Relaxed structures from a DFT study of the Σ41 (540)[001] symmetric tilt grain boundary in CsCl-type RuAl

They can include metastable forms and reference structures, such as a clean host or a free molecule. Learned potentials proposed many of the starting structures, and made any amorphous part.

One form of the boundary (70 Al and 70 Ru atoms), relaxed in r2SCAN:
140
Lattice="2.983 0 0 0 19.1007 0 0 0 33.1224" pbc="T T T"
Al 0 11.186 0.073
Ru 1.492 13.251 0.534
Al 0 15.359 0.852
Ru 1.492 17.491 0.986
Al 0 0.518 1.073
Ru 1.492 2.649 1.13
Al 0 4.759 1.208
Ru 1.492 6.843 1.379
Al 0 8.881 1.641
Ru 1.492 10.937 2.17
Al 0 13.033 2.606
Ru 1.492 15.136 2.869
Al 0 17.261 3.033
Ru 1.492 0.293 3.136
Al 0 2.419 3.227
Ru 1.492 4.528 3.356
Al 0 6.608 3.544
Ru 1.492 8.682 3.841
Al 0 10.746 4.311
Ru 1.492 12.809 4.677
Al 0 14.906 4.945
Ru 1.492 17.024 5.088
Al 0 0.051 5.205
Ru 1.492 2.179 5.313
Al 0 4.293 5.457
Ru 1.492 6.384 5.699
Al 0 8.451 5.943
Ru 1.492 10.523 6.442
Al 0 12.589 6.824
Ru 1.492 14.667 7.025
Al 0 16.781 7.166
Ru 1.492 18.909 7.269
Al 0 1.945 7.374
Ru 1.492 4.069 7.551
Al 0 6.152 7.805
Ru 1.492 8.263 8.063
Al 0 10.317 8.635
Ru 1.492 12.335 8.977
Al 0 14.427 9.16
Ru 1.492 16.537 9.254
Al 0 18.674 9.327
Ru 1.492 1.707 9.427
Al 0 3.828 9.578
Ru 1.492 5.933 9.931
Al 0 7.953 10.036
Ru 1.492 9.994 10.875
Al 0 12.101 11.232
Ru 1.492 14.189 11.301
Al 0 1.481 11.434
Al 0 16.306 11.358
Ru 1.492 18.441 11.394
Ru 1.492 3.667 11.637
Al 0 5.773 11.99
Ru 1.492 7.934 12.165
Ru 1.492 1.238 13.473
Al 0 3.242 13.49
Ru 1.492 11.868 13.454
Al 0 14.021 13.463
Ru 1.492 16.17 13.466
Al 0 18.245 13.48
Al 0 9.776 13.774
Ru 1.492 7.525 14.482
Al 0 5.559 15.103
Ru 1.492 3.516 15.378
Al 0 1.37 15.522
Ru 1.492 14.129 15.617
Al 0 16.242 15.579
Ru 1.492 18.369 15.562
Al 0 12.027 15.712
Ru 1.492 9.933 16.004
Al 0 7.915 16.634
Ru 1.492 5.849 17.095
Al 0 3.742 17.413
Ru 1.492 1.61 17.547
Al 0 18.582 17.635
Ru 1.492 16.451 17.691
Al 0 14.342 17.769
Ru 1.492 12.257 17.94
Al 0 10.219 18.202
Ru 1.492 8.163 18.731
Al 0 6.068 19.167
Ru 1.492 3.965 19.43
Al 0 1.839 19.594
Ru 1.492 18.808 19.697
Al 0 16.682 19.788
Ru 1.492 14.573 19.917
Al 0 12.492 20.105
Ru 1.492 10.418 20.402
Al 0 8.354 20.872
Ru 1.492 6.292 21.238
Al 0 4.195 21.506
Ru 1.492 2.077 21.649
Al 0 19.05 21.766
Ru 1.492 16.922 21.874
Al 0 14.807 22.018
Ru 1.492 12.716 22.26
Al 0 10.65 22.505
Ru 1.492 8.578 23.003
Al 0 6.512 23.385
Ru 1.492 4.434 23.587
Al 0 2.32 23.728
Ru 1.492 0.192 23.83
Al 0 17.156 23.935
Ru 1.492 15.032 24.112
Al 0 12.949 24.367
Ru 1.492 10.838 24.624
Al 0 8.784 25.196
Ru 1.492 6.766 25.538
Al 0 4.674 25.721
Ru 1.492 2.563 25.815
Al 0 0.426 25.888
Ru 1.492 17.393 25.988
Al 0 15.273 26.14
Ru 1.492 13.168 26.492
Al 0 11.148 26.597
Ru 1.492 9.107 27.436
Al 0 7 27.794
Al 0 2.794 27.92
Ru 1.492 4.912 27.862
Ru 1.492 0.66 27.955
Al 0 17.62 27.995
Ru 1.492 15.433 28.198
Al 0 13.327 28.552
Ru 1.492 11.167 28.726
Al 0 0.855 30.041
Ru 1.492 2.931 30.027
Al 0 5.08 30.024
Ru 1.492 7.232 30.016
Ru 1.492 17.862 30.034
Al 0 15.858 30.051
Al 0 9.325 30.336
Ru 1.492 11.575 31.043
Al 0 13.541 31.665
Ru 1.492 15.585 31.94
Ru 1.492 0.732 32.123
Al 0 2.859 32.14
Al 0 17.731 32.083
Ru 1.492 4.972 32.178
Al 0 7.074 32.273
Ru 1.492 9.168 32.566

One form of the boundary (64 Al and 64 Ru atoms), relaxed in r2SCAN:
128
Lattice="2.983 0 0 0 19.1007 0 0 0 30.2573" pbc="T T T"
Al 0 15.187 0.015
Ru 1.492 17.256 0.477
Al 0 0.281 0.902
Ru 1.492 2.416 1.202
Al 0 4.522 1.493
Ru 1.492 6.627 1.663
Al 0 8.711 1.765
Ru 1.492 10.798 1.839
Al 0 12.886 1.949
Ru 1.492 14.957 2.194
Al 0 17.058 2.552
Ru 1.492 0.061 2.923
Al 0 2.182 3.205
Ru 1.492 4.299 3.573
Al 0 6.364 3.817
Ru 1.492 8.451 3.916
Al 0 10.542 3.989
Ru 1.492 12.623 4.109
Al 0 14.726 4.291
Ru 1.492 16.825 4.609
Al 0 18.932 4.971
Ru 1.492 1.978 5.227
Al 0 4.052 5.724
Ru 1.492 6.1 5.974
Al 0 8.18 6.09
Ru 1.492 10.272 6.144
Al 0 12.379 6.213
Ru 1.492 14.475 6.374
Al 0 16.591 6.621
Al 0 1.647 7.133
Ru 1.492 18.709 7.055
Ru 1.492 3.742 7.949
Al 0 5.849 8.216
Ru 1.492 7.929 8.262
Al 0 10.021 8.292
Ru 1.492 12.12 8.327
Al 0 14.24 8.392
Ru 1.492 16.415 8.663
Al 0 18.551 9.101
Ru 1.492 1.655 9.177
Ru 1.492 5.593 10.431
Al 0 7.727 10.45
Ru 1.492 9.852 10.44
Ru 1.492 13.955 10.45
Al 0 11.896 10.455
Al 0 15.935 10.476
Al 0 3.493 10.741
Ru 1.492 1.163 11.446
Al 0 18.285 12.039
Ru 1.492 16.236 12.333
Al 0 14.102 12.52
Ru 1.492 7.832 12.618
Al 0 9.922 12.586
Ru 1.492 12.021 12.573
Al 0 5.727 12.686
Ru 1.492 3.628 12.951
Al 0 1.587 13.55
Ru 1.492 18.593 14.003
Al 0 16.473 14.342
Ru 1.492 14.341 14.554
Ru 1.492 10.142 14.74
Al 0 12.247 14.688
Al 0 8.047 14.79
Ru 1.492 5.969 14.911
Al 0 3.913 15.144
Ru 1.492 1.845 15.605
Al 0 18.819 16.03
Ru 1.492 16.684 16.33
Al 0 14.579 16.622
Ru 1.492 12.474 16.792
Al 0 10.39 16.894
Ru 1.492 8.302 16.968
Al 0 6.215 17.078
Ru 1.492 4.143 17.323
Al 0 2.043 17.68
Ru 1.492 19.04 18.052
Al 0 16.919 18.334
Ru 1.492 14.801 18.702
Al 0 12.736 18.945
Ru 1.492 10.649 19.045
Al 0 8.559 19.118
Ru 1.492 6.477 19.238
Al 0 4.375 19.42
Ru 1.492 2.276 19.737
Al 0 0.169 20.1
Ru 1.492 17.122 20.355
Al 0 15.049 20.853
Ru 1.492 13.001 21.103
Al 0 10.921 21.218
Al 0 6.721 21.342
Ru 1.492 8.829 21.273
Ru 1.492 4.626 21.503
Al 0 2.509 21.75
Ru 1.492 0.391 22.184
Al 0 17.454 22.261
Ru 1.492 15.359 23.078
Al 0 13.252 23.345
Al 0 9.08 23.421
Ru 1.492 11.172 23.39
Al 0 4.861 23.52
Ru 1.492 6.981 23.456
Ru 1.492 2.685 23.792
Al 0 0.55 24.23
Ru 1.492 17.446 24.306
Al 0 3.165 25.604
Ru 1.492 5.146 25.579
Al 0 7.205 25.583
Ru 1.492 9.248 25.569
Al 0 11.374 25.579
Ru 1.492 13.508 25.56
Al 0 15.608 25.87
Ru 1.492 17.938 26.575
Al 0 0.815 27.168
Ru 1.492 2.865 27.461
Al 0 4.999 27.649
Ru 1.492 7.079 27.702
Al 0 9.179 27.715
Ru 1.492 11.269 27.747
Al 0 13.374 27.814
Ru 1.492 15.473 28.08
Al 0 17.514 28.679
Ru 1.492 0.508 29.132
Al 0 2.628 29.47
Ru 1.492 4.76 29.683
Al 0 6.854 29.816
Ru 1.492 8.959 29.869
Al 0 11.054 29.919
Ru 1.492 13.131 30.04

One form of the boundary (64 Al and 64 Ru atoms), relaxed in r2SCAN:
128
Lattice="2.983 0 0 0 19.1007 0 0 0 30.2594" pbc="T T T"
Al 0 15.05 0.007
Ru 1.492 17.123 0.505
Al 0 0.17 0.762
Ru 1.492 2.277 1.126
Al 0 4.376 1.442
Ru 1.492 6.479 1.625
Al 0 8.56 1.743
Ru 1.492 10.65 1.816
Al 0 12.737 1.916
Ru 1.492 14.802 2.158
Al 0 16.92 2.527
Ru 1.492 19.041 2.81
Al 0 2.044 3.183
Ru 1.492 4.145 3.54
Al 0 6.216 3.785
Ru 1.492 8.303 3.894
Al 0 10.391 3.967
Ru 1.492 12.475 4.07
Al 0 14.58 4.239
Ru 1.492 16.685 4.53
Al 0 18.82 4.831
Ru 1.492 1.846 5.257
Al 0 3.915 5.719
Ru 1.492 5.971 5.951
Al 0 8.048 6.072
Ru 1.492 10.143 6.121
Al 0 12.247 6.174
Ru 1.492 14.341 6.306
Al 0 16.473 6.519
Ru 1.492 18.594 6.858
Al 0 1.588 7.312
Ru 1.492 3.629 7.911
Al 0 5.728 8.177
Ru 1.492 7.833 8.244
Al 0 9.923 8.275
Ru 1.492 12.023 8.289
Al 0 14.103 8.342
Ru 1.492 16.236 8.526
Al 0 18.285 8.822
Ru 1.492 1.162 9.415
Al 0 3.492 10.121
Ru 1.492 5.593 10.432
Al 0 7.728 10.412
Ru 1.492 9.854 10.422
Al 0 11.898 10.407
Ru 1.492 13.958 10.412
Al 0 15.94 10.387
Ru 1.492 1.651 11.684
Al 0 18.548 11.763
Ru 1.492 16.414 12.203
Ru 1.492 12.12 12.535
Al 0 14.24 12.47
Al 0 5.85 12.647
Ru 1.492 7.93 12.6
Al 0 10.021 12.57
Ru 1.492 3.741 12.91
Al 0 1.646 13.728
Ru 1.492 18.708 13.809
Al 0 16.59 14.244
Ru 1.492 14.473 14.489
Al 0 12.378 14.649
Ru 1.492 10.271 14.718
Al 0 8.179 14.772
Ru 1.492 6.1 14.888
Al 0 4.051 15.136
Ru 1.492 1.978 15.635
Al 0 18.931 15.892
Ru 1.492 16.824 16.256
Al 0 14.725 16.572
Ru 1.492 12.622 16.754
Ru 1.492 8.45 16.946
Al 0 10.541 16.873
Al 0 6.363 17.046
Ru 1.492 4.298 17.288
Al 0 2.181 17.656
Ru 1.492 0.06 17.94
Al 0 17.057 18.312
Ru 1.492 14.956 18.67
Al 0 12.885 18.915
Ru 1.492 10.798 19.024
Al 0 8.71 19.097
Ru 1.492 6.626 19.199
Al 0 4.521 19.368
Ru 1.492 2.416 19.66
Al 0 0.281 19.961
Ru 1.492 17.255 20.387
Al 0 15.186 20.848
Ru 1.492 13.13 21.081
Al 0 11.053 21.202
Al 0 6.853 21.304
Ru 1.492 8.958 21.251
Ru 1.492 4.76 21.436
Al 0 2.627 21.648
Ru 1.492 0.507 21.988
Al 0 17.513 22.442
Ru 1.492 15.472 23.04
Al 0 13.373 23.307
Ru 1.492 7.078 23.418
Al 0 9.178 23.405
Ru 1.492 11.268 23.374
Al 0 4.997 23.472
Ru 1.492 2.865 23.656
Al 0 0.815 23.952
Ru 1.492 17.939 24.545
Al 0 15.609 25.251
Al 0 3.16 25.517
Ru 1.492 5.143 25.542
Al 0 7.202 25.537
Al 0 11.373 25.542
Ru 1.492 9.247 25.551
Ru 1.492 13.507 25.562
Ru 1.492 17.449 26.814
Al 0 0.552 26.893
Ru 1.492 2.687 27.333
Al 0 4.861 27.6
Ru 1.492 6.98 27.664
Al 0 9.079 27.699
Ru 1.492 11.171 27.73
Al 0 13.251 27.777
Ru 1.492 15.359 28.04
Ru 1.492 0.393 28.939
Al 0 17.455 28.858
Al 0 2.511 29.374
Ru 1.492 4.628 29.619
Al 0 6.722 29.779
Ru 1.492 8.83 29.847
Al 0 10.922 29.902
Ru 1.492 13.001 30.017

One form of the boundary (68 Al and 68 Ru atoms), relaxed in r2SCAN:
136
Lattice="2.983 0 0 0 19.1007 0 0 0 32.1987" pbc="T T T"
Al 0 15.692 0.625
Ru 1.492 17.742 0.929
Al 0 0.805 1.088
Ru 1.492 2.906 1.123
Al 0 5.027 1.139
Ru 1.492 7.131 1.173
Al 0 9.21 1.305
Ru 1.492 11.289 1.654
Al 0 13.319 2.151
Ru 1.492 15.387 2.607
Al 0 17.508 2.94
Ru 1.492 0.557 3.088
Al 0 2.695 3.195
Ru 1.492 4.827 3.263
Al 0 6.926 3.339
Ru 1.492 8.998 3.547
Al 0 11.031 3.874
Ru 1.492 13.075 4.277
Al 0 15.173 4.669
Ru 1.492 17.291 4.932
Al 0 0.335 5.112
Ru 1.492 2.479 5.25
Al 0 4.59 5.378
Ru 1.492 6.693 5.502
Al 0 8.755 5.726
Ru 1.492 10.799 6.09
Al 0 12.86 6.426
Ru 1.492 14.935 6.719
Al 0 17.066 6.964
Ru 1.492 0.111 7.134
Al 0 2.242 7.313
Ru 1.492 4.367 7.484
Al 0 6.467 7.601
Ru 1.492 8.54 7.919
Al 0 10.572 8.309
Ru 1.492 12.616 8.562
Al 0 14.718 8.803
Ru 1.492 16.835 8.995
Al 0 18.989 9.159
Ru 1.492 2.036 9.372
Al 0 4.115 9.59
Ru 1.492 6.239 9.708
Al 0 8.283 10.062
Ru 1.492 10.298 10.521
Al 0 12.367 10.73
Ru 1.492 14.451 10.891
Al 0 16.606 11.027
Ru 1.492 18.769 11.183
Al 0 1.811 11.391
Ru 1.492 3.953 11.742
Al 0 5.951 11.671
Ru 1.492 7.995 12.295
Al 0 10.019 12.877
Ru 1.492 12.079 12.905
Al 0 14.194 12.997
Ru 1.492 16.327 13.073
Al 0 18.506 13.136
Ru 1.492 1.68 13.443
Al 0 3.877 13.827
Ru 1.492 6.147 13.803
Ru 1.492 9.696 15.119
Al 0 11.855 15.103
Ru 1.492 13.999 15.112
Al 0 16.068 15.149
Ru 1.492 18.173 15.145
Al 0 1.053 15.192
Al 0 7.632 15.61
Ru 1.492 5.371 16.072
Al 0 3.409 16.724
Ru 1.492 1.359 17.028
Al 0 14.074 17.239
Ru 1.492 16.195 17.223
Al 0 18.296 17.187
Ru 1.492 11.97 17.273
Al 0 9.89 17.405
Ru 1.492 7.812 17.754
Al 0 5.782 18.25
Ru 1.492 3.713 18.706
Al 0 1.592 19.04
Ru 1.492 18.544 19.187
Al 0 16.405 19.294
Al 0 12.174 19.438
Ru 1.492 14.274 19.363
Ru 1.492 10.102 19.646
Al 0 8.07 19.973
Ru 1.492 6.025 20.376
Al 0 3.927 20.768
Ru 1.492 1.81 21.031
Al 0 18.766 21.212
Ru 1.492 16.622 21.349
Al 0 14.511 21.477
Ru 1.492 12.408 21.601
Al 0 10.346 21.825
Ru 1.492 8.302 22.189
Al 0 6.24 22.526
Ru 1.492 4.166 22.818
Al 0 2.035 23.063
Ru 1.492 18.989 23.234
Al 0 16.858 23.413
Ru 1.492 14.734 23.584
Al 0 12.633 23.7
Ru 1.492 10.561 24.018
Al 0 8.528 24.408
Ru 1.492 6.485 24.661
Al 0 4.383 24.902
Ru 1.492 2.266 25.095
Al 0 0.112 25.259
Ru 1.492 17.065 25.471
Al 0 14.986 25.689
Ru 1.492 12.862 25.807
Al 0 10.817 26.162
Ru 1.492 8.803 26.62
Al 0 6.733 26.83
Ru 1.492 4.65 26.99
Al 0 2.495 27.126
Ru 1.492 0.332 27.282
Al 0 17.29 27.491
Al 0 13.15 27.771
Ru 1.492 15.148 27.842
Ru 1.492 11.106 28.394
Ru 1.492 7.021 29.004
Al 0 9.082 28.976
Al 0 4.907 29.096
Al 0 0.595 29.235
Ru 1.492 2.774 29.172
Ru 1.492 17.42 29.543
Ru 1.492 12.953 29.902
Al 0 15.223 29.926
Ru 1.492 0.928 31.244
Al 0 3.032 31.248
Ru 1.492 5.101 31.212
Al 0 7.246 31.202
Ru 1.492 9.405 31.218
Al 0 18.047 31.291
Al 0 11.469 31.71
Ru 1.492 13.73 32.172

The cleaved cell (70 Al and 70 Ru atoms, net moment 4.2 μB), relaxed in r2SCAN:
140
Lattice="2.983 0 0 0 19.1007 0 0 0 46.1224" pbc="T T F"
Al 0.001 2.937 6.97
Ru 1.492 0.975 7.102
Al 0.001 18.017 7.34
Ru 1.492 15.953 7.532
Al 0.001 13.878 7.782
Ru 1.492 11.795 8.006
Al 0.001 9.727 8.281
Ru 1.492 7.646 8.516
Al 0.001 5.565 8.778
Ru 1.492 3.49 8.876
Al 0.001 1.325 9.194
Ru 1.492 18.322 9.413
Al 0.001 16.221 9.615
Ru 1.492 14.125 9.853
Al 0.001 12.031 10.093
Ru 1.492 9.938 10.355
Al 0.001 7.852 10.612
Ru 1.492 5.766 10.851
Al 0.001 3.675 11.027
Ru 1.492 1.583 11.264
Al 0.001 18.578 11.477
Ru 1.492 16.467 11.695
Al 0.001 14.364 11.922
Ru 1.492 12.268 12.177
Al 0.001 10.176 12.421
Ru 1.492 8.092 12.713
Al 0.001 6.014 12.96
Ru 1.492 3.927 13.151
Al 0.001 1.836 13.363
Ru 1.492 18.832 13.559
Al 0.001 16.719 13.773
Ru 1.492 14.603 14.005
Al 0.001 12.499 14.265
Ru 1.492 10.393 14.506
Al 0.001 8.309 14.832
Ru 1.492 6.235 15.089
Al 0.001 4.154 15.287
Ru 1.492 2.072 15.471
Al 0.001 19.061 15.643
Ru 1.492 16.948 15.842
Al 0.001 14.825 16.069
Ru 1.492 12.712 16.346
Al 0.001 10.613 16.562
Ru 1.492 8.524 16.956
Al 0.001 6.467 17.259
Ru 1.492 4.395 17.425
Al 0.001 2.301 17.58
Ru 1.492 0.197 17.726
Al 0.001 17.17 17.896
Ru 1.492 15.045 18.13
Al 0.001 12.954 18.423
Ru 1.492 10.821 18.633
Al 0.001 8.758 19.122
Ru 1.492 6.728 19.432
Al 0.001 4.65 19.586
Ru 1.492 2.558 19.693
Al 0.001 0.431 19.789
Ru 1.492 17.408 19.941
Al 0.001 15.285 20.14
Ru 1.492 13.165 20.537
Al 0.001 11.135 20.57
Ru 1.492 9.071 21.366
Al 0.001 6.978 21.708
Al 0.001 2.806 21.818
Ru 1.492 4.908 21.755
Ru 1.492 0.691 21.865
Al 0.001 17.655 21.933
Ru 1.492 15.45 22.188
Al 0.001 13.313 22.6
Ru 1.492 11.117 22.654
Ru 1.492 2.967 23.945
Al 0.001 5.099 23.938
Ru 1.492 7.238 23.938
Al 0.001 0.908 23.961
Al 0.001 15.944 23.997
Ru 1.492 17.928 23.967
Al 0.001 9.326 24.279
Ru 1.492 11.625 24.94
Al 0.001 13.594 25.562
Ru 1.492 15.645 25.854
Al 0.001 17.791 26.02
Ru 1.492 0.782 26.056
Al 0.001 2.893 26.074
Ru 1.492 4.992 26.106
Al 0.001 7.09 26.198
Ru 1.492 9.184 26.483
Al 0.001 11.214 27.078
Ru 1.492 13.294 27.539
Al 0.001 15.408 27.876
Ru 1.492 17.544 28.038
Al 0.001 0.564 28.138
Ru 1.492 2.685 28.202
Al 0.001 4.783 28.272
Ru 1.492 6.86 28.427
Al 0.001 8.905 28.679
Ru 1.492 10.962 29.162
Al 0.001 13.07 29.589
Ru 1.492 15.189 29.878
Al 0.001 17.315 30.08
Ru 1.492 0.341 30.211
Al 0.001 2.453 30.32
Ru 1.492 4.551 30.437
Al 0.001 6.629 30.601
Ru 1.492 8.699 30.874
Al 0.001 10.771 31.282
Ru 1.492 12.854 31.635
Al 0.001 14.964 31.926
Ru 1.492 17.088 32.129
Al 0.001 0.101 32.294
Ru 1.492 2.21 32.431
Al 0.001 4.313 32.568
Ru 1.492 6.395 32.764
Al 0.001 8.475 32.99
Ru 1.492 10.549 33.389
Al 0.001 12.641 33.728
Ru 1.492 14.743 33.978
Al 0.001 16.847 34.208
Ru 1.492 18.959 34.375
Al 0.001 1.958 34.54
Ru 1.492 4.054 34.695
Al 0.001 6.133 34.867
Ru 1.492 8.231 35.097
Al 0.001 10.315 35.5
Ru 1.492 12.386 35.808
Al 0.001 14.505 36.053
Ru 1.492 16.62 36.273
Al 0.001 18.723 36.461
Ru 1.492 1.729 36.627
Al 0.001 3.81 36.788
Ru 1.492 5.901 36.984
Al 0.001 7.937 37.103
Ru 1.492 9.965 37.662
Al 0.001 12.122 37.862
Ru 1.492 14.258 38.124
Al 0.001 16.395 38.331
Ru 1.492 18.52 38.549
Al 0.001 1.525 38.702
Ru 1.492 3.628 38.894
Al 0.001 5.712 39.041
Ru 1.492 7.865 39.152

The cleaved cell (70 Al and 70 Ru atoms, net moment 1.4 μB), relaxed in r2SCAN:
140
Lattice="2.983 0 0 0 19.1007 0 0 0 46.1224" pbc="T T F"
Al 0.001 2.863 6.314
Ru 1.492 0.885 6.606
Ru 1.492 7.769 7.984
Al 0.001 5.606 8.088
Ru 1.492 3.526 8.17
Al 0.001 1.436 8.598
Ru 1.492 18.398 8.564
Al 0.001 16.263 8.841
Ru 1.492 14.129 9.073
Al 0.001 11.998 9.332
Ru 1.492 9.845 9.496
Al 0.001 7.808 10.036
Ru 1.492 5.771 10.135
Al 0.001 3.688 10.339
Ru 1.492 1.588 10.599
Al 0.001 18.565 10.724
Ru 1.492 16.47 10.906
Al 0.001 14.361 11.148
Ru 1.492 12.253 11.389
Al 0.001 10.179 11.646
Ru 1.492 8.096 12.045
Al 0.001 5.998 12.264
Ru 1.492 3.915 12.44
Al 0.001 1.828 12.683
Ru 1.492 18.813 12.811
Al 0.001 16.705 12.989
Ru 1.492 14.602 13.234
Al 0.001 12.506 13.478
Ru 1.492 10.411 13.746
Al 0.001 8.33 14.138
Ru 1.492 6.249 14.376
Al 0.001 4.161 14.566
Ru 1.492 2.07 14.767
Al 0.001 19.058 14.899
Ru 1.492 16.943 15.077
Al 0.001 14.828 15.302
Ru 1.492 12.725 15.576
Al 0.001 10.632 15.811
Ru 1.492 8.548 16.243
Al 0.001 6.483 16.542
Ru 1.492 4.409 16.703
Al 0.001 2.312 16.864
Ru 1.492 0.198 16.987
Al 0.001 17.17 17.136
Ru 1.492 15.047 17.369
Al 0.001 12.955 17.658
Ru 1.492 10.827 17.891
Al 0.001 8.765 18.412
Ru 1.492 6.736 18.718
Al 0.001 4.655 18.864
Ru 1.492 2.561 18.969
Al 0.001 0.434 19.056
Ru 1.492 17.414 19.188
Al 0.001 15.291 19.382
Al 0.001 11.145 19.83
Ru 1.492 13.175 19.773
Ru 1.492 9.076 20.658
Ru 1.492 4.901 21.033
Al 0.001 6.975 20.975
Ru 1.492 0.687 21.131
Al 0.001 2.801 21.088
Al 0.001 17.655 21.187
Ru 1.492 15.46 21.43
Al 0.001 13.332 21.83
Ru 1.492 11.146 21.915
Al 0.001 0.903 23.231
Ru 1.492 2.963 23.212
Al 0.001 5.095 23.215
Ru 1.492 7.235 23.197
Al 0.001 15.936 23.25
Ru 1.492 17.924 23.227
Al 0.001 9.327 23.529
Ru 1.492 11.614 24.207
Al 0.001 13.589 24.814
Ru 1.492 15.642 25.113
Ru 1.492 0.778 25.325
Al 0.001 2.889 25.343
Al 0.001 17.788 25.279
Ru 1.492 4.991 25.383
Al 0.001 7.087 25.46
Ru 1.492 9.179 25.746
Al 0.001 11.209 26.345
Ru 1.492 13.291 26.788
Al 0.001 15.404 27.133
Ru 1.492 17.54 27.298
Al 0.001 0.558 27.41
Ru 1.492 2.678 27.476
Al 0.001 4.775 27.549
Ru 1.492 6.851 27.697
Al 0.001 8.896 27.952
Ru 1.492 10.951 28.421
Al 0.001 13.063 28.829
Ru 1.492 15.185 29.131
Al 0.001 17.309 29.34
Ru 1.492 0.332 29.484
Al 0.001 2.439 29.595
Ru 1.492 4.534 29.713
Al 0.001 6.61 29.868
Ru 1.492 8.671 30.153
Al 0.001 10.753 30.527
Ru 1.492 12.847 30.87
Al 0.001 14.962 31.173
Ru 1.492 17.09 31.388
Al 0.001 0.094 31.578
Ru 1.492 2.203 31.709
Al 0.001 4.296 31.843
Ru 1.492 6.376 32.036
Al 0.001 8.449 32.288
Ru 1.492 10.525 32.616
Al 0.001 12.631 32.937
Ru 1.492 14.74 33.218
Al 0.001 16.857 33.464
Ru 1.492 18.969 33.669
Al 0.001 1.967 33.824
Ru 1.492 4.061 33.97
Al 0.001 6.141 34.16
Ru 1.492 8.216 34.416
Al 0.001 10.297 34.711
Ru 1.492 12.384 35.006
Al 0.001 14.498 35.285
Ru 1.492 16.612 35.533
Al 0.001 18.718 35.776
Ru 1.492 1.728 35.924
Al 0.001 3.82 36.072
Ru 1.492 5.907 36.26
Al 0.001 7.98 36.518
Ru 1.492 10.053 36.787
Al 0.001 12.141 37.086
Ru 1.492 14.234 37.336
Al 0.001 16.347 37.59
Ru 1.492 18.532 37.912
Al 0.001 1.519 38.001
Ru 1.492 3.621 38.171
Al 0.001 5.689 38.342
Ru 1.492 7.738 38.618
Al 0.001 9.805 38.862
Ru 1.492 11.858 39.165
Al 0.001 13.923 39.405
Ru 1.492 15.984 39.669
Al 0.001 17.949 39.809
